Relaxed structures from a DFT study of BuNH2 adsorbed on TiN(111), with a full layer of O in the places of the next N

They can include metastable forms and reference structures, such as a clean host or a free molecule. Learned potentials proposed many of the starting structures, and made any amorphous part.

A slab (C4H11N37O24Ti48), relaxed in r2SCAN+rVV10 with the first 48 atoms held:
124
Lattice="10.3475 0 0 -5.1737 8.9612 0 0 0 30" pbc="T T F"
O 1.725 0 5
O 6.898 0 5
O -0.862 1.494 5
O 4.311 1.494 5
O 1.725 2.987 5
O 6.898 2.987 5
O -0.862 4.481 5
O 4.311 4.481 5
O -3.449 5.974 5
O 1.725 5.974 5
O -0.862 7.468 5
O 4.311 7.468 5
Ti 3.449 0 5.95
Ti 8.623 0 5.95
Ti 0.862 1.494 5.95
Ti 6.036 1.494 5.95
Ti -1.725 2.987 5.95
Ti 3.449 2.987 5.95
Ti 0.862 4.481 5.95
Ti 6.036 4.481 5.95
Ti -1.725 5.974 5.95
Ti 3.449 5.974 5.95
Ti -4.311 7.468 5.95
Ti 0.862 7.468 5.95
N 0 0 7.17
N 5.174 0 7.17
N 2.587 1.494 7.17
N 7.761 1.494 7.17
N 0 2.987 7.17
N 5.174 2.987 7.17
N -2.587 4.481 7.17
N 2.587 4.481 7.17
N 0 5.974 7.17
N 5.174 5.974 7.17
N -2.587 7.468 7.17
N 2.587 7.468 7.17
Ti 1.725 0 8.389
Ti 6.898 0 8.389
Ti -0.862 1.494 8.389
Ti 4.311 1.494 8.389
Ti 1.725 2.987 8.389
Ti 6.898 2.987 8.389
Ti -0.862 4.481 8.389
Ti 4.311 4.481 8.389
Ti -3.449 5.974 8.389
Ti 1.725 5.974 8.389
Ti -0.862 7.468 8.389
Ti 4.311 7.468 8.389
N 8.629 0.001 9.613
N 0.863 1.488 9.616
N 6.036 1.495 9.616
N -1.718 2.978 9.594
N 3.456 2.999 9.595
N 0.863 4.484 9.616
N 6.035 4.488 9.615
N -1.728 5.98 9.615
N 3.456 5.977 9.614
N -4.309 7.468 9.607
N 0.849 7.468 9.595
N -1.73 8.957 9.617
Ti 2.61 1.529 10.787
Ti 7.782 1.498 10.828
Ti -0.011 2.973 10.82
Ti 5.164 3.009 10.827
Ti -2.567 4.448 10.791
Ti 2.611 4.482 10.825
Ti -0.009 5.995 10.834
Ti 2.548 7.469 10.786
Ti -0.008 8.943 10.825
Ti 5.201 6.02 10.881
Ti -2.634 7.47 10.878
Ti -5.146 8.921 10.871
N 1.746 0.035 12.032
N -0.865 1.505 12.048
N -3.428 5.944 12.036
N 4.275 7.469 12.028
N 4.31 1.506 12.055
N 1.738 2.995 12.052
N 6.909 2.984 12.055
N -0.861 4.472 12.059
N 4.309 4.474 12.056
N 1.716 5.981 12.055
N -0.854 7.47 12.059
N 1.714 8.957 12.054
Ti 3.426 0.014 13.212
Ti 0.889 1.483 13.198
Ti 6.061 4.505 13.207
Ti -1.751 5.975 13.215
Ti 3.458 6.007 13.2
Ti 3.458 8.94 13.194
Ti 6.049 1.502 13.316
Ti 0.861 4.495 13.323
Ti -1.718 3.007 13.36
Ti 3.454 2.993 13.378
Ti 0.87 7.483 13.362
O 5.189 0.004 14.233
O 2.588 1.501 14.243
O 7.761 1.501 14.228
O -0.004 2.994 14.228
O 5.167 2.972 14.234
O 2.579 4.468 14.232
O 0.015 5.975 14.231
O 2.586 7.47 14.247
O -0.027 0.058 14.349
O 7.76 4.475 14.251
O 5.144 5.923 14.376
O -2.53 7.471 14.394
Ti 6.03 7.475 14.644
H 9.531 0.731 16.439
H 3.759 7.198 16.38
H 2.024 8.898 16.502
H 7.631 2.394 16.701
N 5.812 7.497 16.764
H 6.168 6.607 17.106
C 4.369 7.667 17.155
H -3.972 8.225 17.198
C 9.169 0.169 17.304
C 7.657 0.35 17.404
C 7.262 1.813 17.549
H 6.177 1.925 17.575
H 4.192 7.125 18.088
H 9.659 0.587 18.193
H 2.096 8.73 18.25
H 7.672 2.246 18.466

A slab (C4H11N37O24Ti48), relaxed in r2SCAN+rVV10 with the first 48 atoms held:
124
Lattice="10.3475 0 0 -5.1737 8.9612 0 0 0 30" pbc="T T F"
O 1.725 0 5
O 6.898 0 5
O -0.862 1.494 5
O 4.311 1.494 5
O 1.725 2.987 5
O 6.898 2.987 5
O -0.862 4.481 5
O 4.311 4.481 5
O -3.449 5.974 5
O 1.725 5.974 5
O -0.862 7.468 5
O 4.311 7.468 5
Ti 3.449 0 5.95
Ti 8.623 0 5.95
Ti 0.862 1.494 5.95
Ti 6.036 1.494 5.95
Ti -1.725 2.987 5.95
Ti 3.449 2.987 5.95
Ti 0.862 4.481 5.95
Ti 6.036 4.481 5.95
Ti -1.725 5.974 5.95
Ti 3.449 5.974 5.95
Ti -4.311 7.468 5.95
Ti 0.862 7.468 5.95
N 0 0 7.17
N 5.174 0 7.17
N 2.587 1.494 7.17
N 7.761 1.494 7.17
N 0 2.987 7.17
N 5.174 2.987 7.17
N -2.587 4.481 7.17
N 2.587 4.481 7.17
N 0 5.974 7.17
N 5.174 5.974 7.17
N -2.587 7.468 7.17
N 2.587 7.468 7.17
Ti 1.725 0 8.389
Ti 6.898 0 8.389
Ti -0.862 1.494 8.389
Ti 4.311 1.494 8.389
Ti 1.725 2.987 8.389
Ti 6.898 2.987 8.389
Ti -0.862 4.481 8.389
Ti 4.311 4.481 8.389
Ti -3.449 5.974 8.389
Ti 1.725 5.974 8.389
Ti -0.862 7.468 8.389
Ti 4.311 7.468 8.389
N 3.436 0.001 9.595
N 8.625 0.002 9.607
N 0.857 1.49 9.617
N 6.043 1.495 9.614
N 3.45 2.988 9.616
N 8.622 2.981 9.616
N 0.869 4.491 9.594
N 6.043 4.471 9.595
N -1.724 5.977 9.616
N 3.449 5.981 9.614
N -4.314 7.474 9.615
N 0.869 7.471 9.614
Ti 5.135 0.002 10.786
Ti 2.577 1.477 10.826
Ti 0.02 3.023 10.789
Ti 5.195 2.992 10.831
Ti 2.576 4.501 10.822
Ti 7.75 4.465 10.824
Ti 5.196 5.943 10.789
Ti 0.023 5.976 10.822
Ti -2.594 7.489 10.833
Ti 10.3 0.003 10.878
Ti 7.788 1.454 10.875
Ti 2.614 7.514 10.878
N 6.862 0.005 12.028
N -0.843 1.527 12.037
N 4.334 7.437 12.031
N 1.733 0.002 12.059
N 4.302 1.49 12.057
N 1.723 2.999 12.054
N 6.896 2.998 12.055
N -0.85 4.487 12.052
N 4.323 4.476 12.055
N 1.722 5.968 12.05
N 6.898 5.965 12.059
N -0.872 7.476 12.052
Ti 0.837 1.507 13.213
Ti 6.048 1.473 13.203
Ti -1.7 2.974 13.208
Ti 3.476 5.995 13.198
Ti 0.868 7.501 13.193
Ti 6.012 7.469 13.214
Ti 3.461 2.997 13.324
Ti -1.723 5.99 13.316
Ti 3.457 0.017 13.362
Ti 0.864 4.485 13.367
Ti 6.045 4.499 13.371
O 2.599 1.498 14.231
O 0.002 2.997 14.247
O 5.169 2.998 14.229
O -2.588 4.493 14.231
O 2.577 4.471 14.231
O -0.003 5.965 14.231
O 5.172 5.971 14.247
O -2.569 7.469 14.233
O -0.001 8.959 14.247
O 2.56 7.417 14.349
O 0.056 0.002 14.394
O 7.729 1.552 14.377
Ti 8.616 0.001 14.643
H 6.345 0.304 16.382
H 1.754 6.768 16.442
H -0.575 7.572 16.51
H -0.157 5.114 16.721
N 3.223 8.954 16.763
H 8.756 0.884 17.097
H 3.784 8.228 17.205
C 1.779 8.793 17.157
C 1.397 7.332 17.308
C -0.116 7.161 17.414
H -1.604 5.596 17.599
C -0.519 5.701 17.567
H 6.782 0.376 18.09
H 1.888 6.912 18.196
H -0.497 7.748 18.258
H -0.107 5.27 18.485

A slab (C4H11N37O24Ti48), relaxed in r2SCAN+rVV10 with the first 48 atoms held:
124
Lattice="10.3475 0 0 -5.1737 8.9612 0 0 0 30" pbc="T T F"
O 1.725 0 5
O 6.898 0 5
O -0.862 1.494 5
O 4.311 1.494 5
O 1.725 2.987 5
O 6.898 2.987 5
O -0.862 4.481 5
O 4.311 4.481 5
O -3.449 5.974 5
O 1.725 5.974 5
O -0.862 7.468 5
O 4.311 7.468 5
Ti 3.449 0 5.95
Ti 8.623 0 5.95
Ti 0.862 1.494 5.95
Ti 6.036 1.494 5.95
Ti -1.725 2.987 5.95
Ti 3.449 2.987 5.95
Ti 0.862 4.481 5.95
Ti 6.036 4.481 5.95
Ti -1.725 5.974 5.95
Ti 3.449 5.974 5.95
Ti -4.311 7.468 5.95
Ti 0.862 7.468 5.95
N 0 0 7.17
N 5.174 0 7.17
N 2.587 1.494 7.17
N 7.761 1.494 7.17
N 0 2.987 7.17
N 5.174 2.987 7.17
N -2.587 4.481 7.17
N 2.587 4.481 7.17
N 0 5.974 7.17
N 5.174 5.974 7.17
N -2.587 7.468 7.17
N 2.587 7.468 7.17
Ti 1.725 0 8.389
Ti 6.898 0 8.389
Ti -0.862 1.494 8.389
Ti 4.311 1.494 8.389
Ti 1.725 2.987 8.389
Ti 6.898 2.987 8.389
Ti -0.862 4.481 8.389
Ti 4.311 4.481 8.389
Ti -3.449 5.974 8.389
Ti 1.725 5.974 8.389
Ti -0.862 7.468 8.389
Ti 4.311 7.468 8.389
N 8.623 0.003 9.616
N 0.868 1.484 9.594
N 6.044 1.506 9.595
N -1.725 2.995 9.616
N 3.451 2.99 9.616
N 0.86 4.486 9.614
N 6.043 4.484 9.615
N -1.724 5.974 9.607
N 3.437 5.975 9.595
N -4.306 7.468 9.614
N 0.857 7.464 9.616
N -1.725 8.955 9.615
Ti 0.021 0.005 10.829
Ti 5.195 0.037 10.784
Ti 2.576 1.479 10.819
Ti 7.751 1.516 10.829
Ti 0.021 2.956 10.791
Ti 5.199 2.988 10.827
Ti 2.579 4.501 10.833
Ti 5.135 5.974 10.789
Ti 2.58 7.451 10.823
Ti -2.561 4.526 10.885
Ti -0.048 5.977 10.875
Ti -2.56 7.427 10.871
N 1.72 0.01 12.048
N 4.325 1.501 12.049
N -0.841 4.451 12.036
N 6.86 5.976 12.031
N -0.841 7.501 12.029
N 6.898 0.014 12.052
N -0.853 1.492 12.057
N 1.726 2.978 12.057
N 6.897 2.984 12.06
N 4.305 4.489 12.057
N 1.735 5.976 12.055
N 4.3 7.464 12.057
Ti -1.7 3.013 13.213
Ti 0.838 4.481 13.21
Ti 6.045 4.513 13.211
Ti 6.045 7.446 13.2
Ti 0.839 7.483 13.202
Ti -1.698 8.951 13.193
Ti 8.638 0.01 13.325
Ti 3.45 3.003 13.317
Ti 0.868 1.514 13.359
Ti 6.042 1.503 13.368
Ti 3.461 5.989 13.37
O -0.001 0.011 14.229
O 5.174 0.006 14.244
O 2.586 1.498 14.227
O 7.752 1.478 14.234
O 5.163 2.97 14.236
O 2.601 4.481 14.231
O 5.172 5.977 14.247
O 2.596 7.472 14.229
O 0.005 2.984 14.251
O -2.619 7.522 14.35
O 7.735 4.439 14.393
O 0.065 5.977 14.379
Ti -1.721 5.987 14.65
H -0.383 7.848 16.376
H -2.854 8.525 16.446
H 4.141 1.228 16.508
H 1.777 2.026 16.705
N -1.632 6.192 16.77
H -1.023 5.453 17.112
H -2.54 6.05 17.208
C -1.083 7.54 17.157
C -2.185 8.571 17.31
C 3.557 1.023 17.41
C 2.463 2.073 17.553
H 2.887 3.078 17.577
H -0.518 7.434 18.086
H -2.785 8.342 18.2
H 4.252 1.084 18.256
H 1.886 1.923 18.469

A slab (C4H11N37O24Ti48), relaxed in r2SCAN+rVV10 with the first 48 atoms held:
124
Lattice="10.3475 0 0 -5.1737 8.9612 0 0 0 30" pbc="T T F"
O 1.725 0 5
O 6.898 0 5
O -0.862 1.494 5
O 4.311 1.494 5
O 1.725 2.987 5
O 6.898 2.987 5
O -0.862 4.481 5
O 4.311 4.481 5
O -3.449 5.974 5
O 1.725 5.974 5
O -0.862 7.468 5
O 4.311 7.468 5
Ti 3.449 0 5.95
Ti 8.623 0 5.95
Ti 0.862 1.494 5.95
Ti 6.036 1.494 5.95
Ti -1.725 2.987 5.95
Ti 3.449 2.987 5.95
Ti 0.862 4.481 5.95
Ti 6.036 4.481 5.95
Ti -1.725 5.974 5.95
Ti 3.449 5.974 5.95
Ti -4.311 7.468 5.95
Ti 0.862 7.468 5.95
N 0 0 7.17
N 5.174 0 7.17
N 2.587 1.494 7.17
N 7.761 1.494 7.17
N 0 2.987 7.17
N 5.174 2.987 7.17
N -2.587 4.481 7.17
N 2.587 4.481 7.17
N 0 5.974 7.17
N 5.174 5.974 7.17
N -2.587 7.468 7.17
N 2.587 7.468 7.17
Ti 1.725 0 8.389
Ti 6.898 0 8.389
Ti -0.862 1.494 8.389
Ti 4.311 1.494 8.389
Ti 1.725 2.987 8.389
Ti 6.898 2.987 8.389
Ti -0.862 4.481 8.389
Ti 4.311 4.481 8.389
Ti -3.449 5.974 8.389
Ti 1.725 5.974 8.389
Ti -0.862 7.468 8.389
Ti 4.311 7.468 8.389
N 3.448 0.002 9.607
N 8.612 0.001 9.594
N 0.869 1.494 9.615
N 6.031 1.491 9.616
N -1.723 2.99 9.616
N 3.448 2.981 9.617
N 0.869 4.47 9.595
N 6.042 4.493 9.595
N -1.726 5.982 9.614
N 3.451 5.975 9.616
N -4.305 7.471 9.615
N 0.859 7.474 9.613
Ti 10.309 0.002 10.791
Ti 7.753 1.477 10.82
Ti 0.022 2.99 10.834
Ti 5.193 3.025 10.787
Ti -2.598 4.502 10.825
Ti 2.575 4.465 10.824
Ti 0.02 5.942 10.786
Ti 5.198 5.977 10.827
Ti 2.58 7.488 10.828
Ti 5.125 0.004 10.871
Ti 2.612 1.454 10.878
Ti -2.561 7.514 10.882
N 1.689 0.003 12.037
N 6.909 0.003 12.048
N 4.33 1.529 12.032
N -0.843 7.438 12.028
N 9.477 1.49 12.059
N 1.722 2.995 12.058
N 6.898 3.002 12.052
N -0.852 4.477 12.055
N 4.323 4.486 12.055
N 1.726 5.963 12.054
N 6.894 5.969 12.057
N 4.303 7.476 12.055
Ti 0.876 1.472 13.215
Ti 6.014 1.512 13.198
Ti 3.473 2.975 13.211
Ti -1.701 5.998 13.201
Ti -4.303 7.501 13.208
Ti 0.839 7.465 13.195
Ti -1.712 2.994 13.324
Ti 3.45 5.991 13.317
Ti 8.638 0.016 13.359
Ti 0.871 4.496 13.362
Ti 6.039 4.488 13.377
O 7.768 1.494 14.228
O -0.007 3.001 14.23
O 5.179 2.992 14.243
O 2.582 4.496 14.233
O 7.753 4.468 14.232
O 0.002 5.975 14.247
O 5.163 5.96 14.234
O 2.593 7.472 14.227
O 5.238 0.005 14.349
O 5.168 8.959 14.251
O 2.56 1.547 14.393
O -2.617 7.416 14.378
Ti 3.457 0 14.638
H -0.789 6.886 16.382
H 1.044 8.681 16.447
H 1.555 6.266 16.518
H 3.442 7.897 16.704
N -1.587 8.804 16.758
H -2.533 8.661 17.103
H 3.927 0.703 17.183
C -0.703 7.652 17.156
C 0.744 8.082 17.312
C 1.675 6.877 17.417
H 3.787 6.416 17.589
C 3.134 7.29 17.557
H -1.083 7.224 18.088
H 0.847 8.718 18.201
H 1.377 6.251 18.266
H 3.296 7.872 18.469

A slab (C4H11N37O24Ti48), relaxed in r2SCAN+rVV10 with the first 48 atoms held:
124
Lattice="10.3475 0 0 -5.1737 8.9612 0 0 0 30" pbc="T T F"
O 1.725 0 5
O 6.898 0 5
O -0.862 1.494 5
O 4.311 1.494 5
O 1.725 2.987 5
O 6.898 2.987 5
O -0.862 4.481 5
O 4.311 4.481 5
O -3.449 5.974 5
O 1.725 5.974 5
O -0.862 7.468 5
O 4.311 7.468 5
Ti 3.449 0 5.95
Ti 8.623 0 5.95
Ti 0.862 1.494 5.95
Ti 6.036 1.494 5.95
Ti -1.725 2.987 5.95
Ti 3.449 2.987 5.95
Ti 0.862 4.481 5.95
Ti 6.036 4.481 5.95
Ti -1.725 5.974 5.95
Ti 3.449 5.974 5.95
Ti -4.311 7.468 5.95
Ti 0.862 7.468 5.95
N 0 0 7.17
N 5.174 0 7.17
N 2.587 1.494 7.17
N 7.761 1.494 7.17
N 0 2.987 7.17
N 5.174 2.987 7.17
N -2.587 4.481 7.17
N 2.587 4.481 7.17
N 0 5.974 7.17
N 5.174 5.974 7.17
N -2.587 7.468 7.17
N 2.587 7.468 7.17
Ti 1.725 0 8.389
Ti 6.898 0 8.389
Ti -0.862 1.494 8.389
Ti 4.311 1.494 8.389
Ti 1.725 2.987 8.389
Ti 6.898 2.987 8.389
Ti -0.862 4.481 8.389
Ti 4.311 4.481 8.389
Ti -3.449 5.974 8.389
Ti 1.725 5.974 8.389
Ti -0.862 7.468 8.389
Ti 4.311 7.468 8.389
N 3.45 0.002 9.609
N 8.624 0.002 9.609
N 0.863 1.496 9.609
N 6.037 1.495 9.609
N -1.724 2.989 9.61
N 3.45 2.989 9.61
N 0.863 4.482 9.61
N 6.037 4.482 9.61
N -1.724 5.976 9.609
N 3.45 5.975 9.61
N -4.311 7.469 9.609
N 0.864 7.469 9.61
Ti 0.003 0.003 10.821
Ti 5.175 0.003 10.817
Ti 2.587 1.496 10.819
Ti 7.763 1.496 10.819
Ti 0.002 2.989 10.82
Ti 5.175 2.989 10.82
Ti -2.585 4.484 10.822
Ti 2.589 4.484 10.819
Ti 0 5.977 10.82
Ti 5.176 5.977 10.82
Ti -2.585 7.47 10.82
Ti 2.59 7.47 10.82
N 1.725 0.003 12.057
N 6.901 0.003 12.057
N -0.861 1.496 12.06
N 4.313 1.498 12.056
N 1.726 2.99 12.059
N 6.9 2.99 12.059
N -0.861 4.483 12.06
N 4.313 4.484 12.06
N -3.447 5.976 12.06
N 1.727 5.976 12.059
N -0.861 7.468 12.057
N 4.311 7.47 12.059
Ti 3.455 0.013 13.288
Ti 8.633 0.013 13.304
Ti 0.87 1.504 13.302
Ti 6.044 1.507 13.3
Ti -1.717 2.999 13.303
Ti 3.455 2.998 13.305
Ti 0.867 4.492 13.302
Ti 6.043 4.494 13.305
Ti -1.72 5.987 13.303
Ti 3.457 5.987 13.309
Ti -4.305 7.478 13.292
Ti 0.868 7.481 13.299
O 0.004 0.002 14.233
O 5.174 0.002 14.22
O 2.588 1.495 14.231
O 7.76 1.493 14.23
O 0.002 2.988 14.231
O 5.174 2.986 14.229
O -2.586 4.482 14.23
O 2.587 4.483 14.23
O 0.002 5.977 14.23
O 5.173 5.975 14.23
O -2.586 7.472 14.236
O 2.587 7.471 14.225
H -2.808 8.352 16.436
H 4.323 0.93 16.461
H -0.608 7.379 16.49
H 1.412 8.841 16.486
H 1.705 6.324 16.601
H 1.986 0.819 17.143
N -2.616 8.95 17.232
C 3.977 0.312 17.307
C 1.954 6.984 17.437
H 3.026 7.188 17.392
C -0.364 8.003 17.36
C 1.136 8.268 17.378
H 4.146 0.904 18.212
H -0.656 7.425 18.243
H 1.384 8.903 18.235
H 1.754 6.436 18.36

A slab (C4H11N37O24Ti48), relaxed in rev-vdW-DF2 with the first 48 atoms held:
124
Lattice="10.362 0 0 -5.181 8.9737 0 0 0 30.042" pbc="T T F"
O 1.727 0 5.007
O 6.908 0 5.007
O -0.863 1.496 5.007
O 4.317 1.496 5.007
O 1.727 2.991 5.007
O 6.908 2.991 5.007
O -0.863 4.487 5.007
O 4.317 4.487 5.007
O -3.454 5.982 5.007
O 1.727 5.982 5.007
O -0.863 7.479 5.007
O 4.317 7.479 5.007
Ti 3.454 0 5.958
Ti 8.635 0 5.958
Ti 0.863 1.496 5.958
Ti 6.045 1.496 5.958
Ti -1.727 2.991 5.958
Ti 3.454 2.991 5.958
Ti 0.863 4.487 5.958
Ti 6.045 4.487 5.958
Ti -1.727 5.982 5.958
Ti 3.454 5.982 5.958
Ti -4.317 7.479 5.958
Ti 0.863 7.479 5.958
N 0 0 7.18
N 5.181 0 7.18
N 2.591 1.496 7.18
N 7.772 1.496 7.18
N 0 2.991 7.18
N 5.181 2.991 7.18
N -2.591 4.487 7.18
N 2.591 4.487 7.18
N 0 5.982 7.18
N 5.181 5.982 7.18
N -2.591 7.479 7.18
N 2.591 7.479 7.18
Ti 1.727 0 8.401
Ti 6.908 0 8.401
Ti -0.863 1.496 8.401
Ti 4.317 1.496 8.401
Ti 1.727 2.991 8.401
Ti 6.908 2.991 8.401
Ti -0.863 4.487 8.401
Ti 4.317 4.487 8.401
Ti -3.454 5.982 8.401
Ti 1.727 5.982 8.401
Ti -0.863 7.479 8.401
Ti 4.317 7.479 8.401
N 8.636 0.003 9.629
N 0.87 1.486 9.608
N 6.052 1.508 9.608
N -1.727 2.999 9.628
N 3.456 2.994 9.629
N 0.861 4.493 9.627
N 6.052 4.49 9.628
N -1.726 5.982 9.621
N 3.442 5.983 9.609
N -4.312 7.478 9.627
N 0.859 7.474 9.628
N -1.728 8.968 9.627
Ti 0.019 0.004 10.843
Ti 5.201 0.035 10.801
Ti 2.581 1.483 10.836
Ti 7.763 1.516 10.843
Ti 0.02 2.961 10.806
Ti 5.204 2.993 10.842
Ti 2.584 4.505 10.846
Ti 5.145 5.983 10.805
Ti 2.584 7.464 10.838
Ti -2.566 4.529 10.896
Ti -0.044 5.985 10.886
Ti -2.566 7.44 10.884
N 6.873 5.984 12.048
N -0.845 7.508 12.045
N 1.723 0.009 12.065
N 6.908 0.013 12.067
N -0.855 1.493 12.072
N 4.33 1.502 12.065
N 1.729 2.982 12.071
N 6.907 2.988 12.075
N -0.844 4.46 12.051
N 4.311 4.495 12.072
N 1.738 5.983 12.07
N 4.307 7.474 12.072
Ti -1.7 3.016 13.23
Ti 0.839 4.483 13.226
Ti 6.051 4.52 13.229
Ti 0.839 7.495 13.218
Ti 6.052 7.454 13.219
Ti -1.699 8.962 13.212
Ti 8.649 0.009 13.343
Ti 3.455 3.004 13.335
Ti 0.871 1.511 13.373
Ti 6.051 1.505 13.381
Ti 3.462 5.995 13.385
O -0.001 0.01 14.257
O 5.181 0.003 14.271
O 2.589 1.499 14.256
O 7.764 1.481 14.261
O 0.004 2.989 14.276
O 5.172 2.975 14.263
O 2.603 4.487 14.258
O 5.18 5.984 14.272
O 2.599 7.481 14.256
O 7.746 4.443 14.42
O 0.065 5.984 14.402
O -2.621 7.531 14.382
Ti -1.722 5.993 14.699
H -0.287 7.801 16.473
H -2.759 8.533 16.509
H 4.279 1.2 16.622
H 1.916 2.045 16.801
N -1.586 6.167 16.832
H -0.971 5.405 17.142
C -1.013 7.5 17.244
H -2.493 6.018 17.293
C -2.099 8.558 17.391
C 3.675 0.99 17.52
C 2.595 2.061 17.666
H 3.04 3.065 17.718
H -0.462 7.372 18.19
H -2.724 8.327 18.274
H 4.364 1.027 18.383
H 1.997 1.904 18.578

A slab (C4H11N37O24Ti48), relaxed in vdW-DF2 with the first 48 atoms held:
124
Lattice="10.6041 0 0 -5.3021 9.1834 0 0 0 30.744" pbc="T T F"
O 1.768 0 5.124
O 7.069 0 5.124
O -0.883 1.531 5.124
O 4.418 1.531 5.124
O 1.768 3.061 5.124
O 7.069 3.061 5.124
O -0.883 4.592 5.124
O 4.418 4.592 5.124
O -3.535 6.122 5.124
O 1.768 6.122 5.124
O -0.883 7.653 5.124
O 4.418 7.653 5.124
Ti 3.534 0 6.098
Ti 8.837 0 6.098
Ti 0.883 1.531 6.098
Ti 6.186 1.531 6.098
Ti -1.768 3.061 6.098
Ti 3.534 3.061 6.098
Ti 0.883 4.592 6.098
Ti 6.186 4.592 6.098
Ti -1.768 6.122 6.098
Ti 3.534 6.122 6.098
Ti -4.418 7.653 6.098
Ti 0.883 7.653 6.098
N 0 0 7.348
N 5.302 0 7.348
N 2.651 1.531 7.348
N 7.953 1.531 7.348
N 0 3.061 7.348
N 5.302 3.061 7.348
N -2.651 4.592 7.348
N 2.651 4.592 7.348
N 0 6.122 7.348
N 5.302 6.122 7.348
N -2.651 7.653 7.348
N 2.651 7.653 7.348
Ti 1.768 0 8.597
Ti 7.069 0 8.597
Ti -0.883 1.531 8.597
Ti 4.418 1.531 8.597
Ti 1.768 3.061 8.597
Ti 7.069 3.061 8.597
Ti -0.883 4.592 8.597
Ti 4.418 4.592 8.597
Ti -3.535 6.122 8.597
Ti 1.768 6.122 8.597
Ti -0.883 7.653 8.597
Ti 4.418 7.653 8.597
N 0.89 1.521 9.825
N 6.194 1.544 9.826
N -1.767 6.122 9.839
N 3.522 6.123 9.826
N 8.837 0.002 9.857
N -1.768 3.065 9.854
N 3.536 3.064 9.857
N 0.882 4.595 9.852
N 6.19 4.593 9.853
N 0.881 7.65 9.852
N -4.416 7.653 9.851
N -1.768 9.18 9.851
Ti 0.03 0.013 11.097
Ti 5.332 0.051 11.056
Ti 2.628 1.512 11.089
Ti 7.93 1.554 11.1
Ti 0.027 3.015 11.062
Ti 5.334 3.051 11.098
Ti 2.646 4.625 11.102
Ti 5.248 6.12 11.06
Ti -2.616 7.595 11.148
Ti 2.646 7.623 11.094
Ti -2.615 4.654 11.16
Ti -0.067 6.125 11.151
N 1.764 0.007 12.346
N 7.065 0.015 12.349
N 4.434 1.535 12.346
N -0.854 4.545 12.31
N 7.013 6.123 12.307
N -0.853 7.703 12.302
N -0.871 1.531 12.354
N 1.763 3.049 12.353
N 7.068 3.059 12.359
N 4.412 4.604 12.354
N 1.776 6.123 12.353
N 4.408 7.643 12.354
Ti -1.746 3.102 13.527
Ti 0.847 4.601 13.52
Ti 6.208 4.628 13.525
Ti -4.396 7.626 13.511
Ti 0.848 7.66 13.51
Ti -1.744 9.158 13.501
Ti 8.851 0.01 13.62
Ti 3.535 3.075 13.611
Ti 6.188 1.534 13.785
Ti 0.888 1.55 13.773
Ti 3.545 6.135 13.79
O 0.005 0.021 14.57
O 5.304 0.01 14.591
O 2.638 1.535 14.57
O 7.936 1.517 14.577
O 5.297 3.036 14.579
O 0.008 3.055 14.595
O 2.67 4.602 14.574
O 5.294 6.125 14.592
O 2.665 7.647 14.573
O 7.951 4.591 14.745
O 0.012 6.126 14.719
O -2.657 7.663 14.697
Ti -1.764 6.137 15.178
H -0.323 8.082 16.92
H -2.796 8.794 16.88
H 4.307 1.319 16.994
H 1.921 2.124 17.112
N -1.59 6.425 17.347
H -0.943 5.713 17.692
C -1.046 7.819 17.694
H -2.472 6.274 17.841
C -2.168 8.863 17.771
C 3.696 1.115 17.877
C 2.581 2.174 17.98
H 3.005 3.18 18.015
H -0.514 7.749 18.646
H -2.806 8.646 18.639
H 4.358 1.188 18.749
H 1.978 2.025 18.882
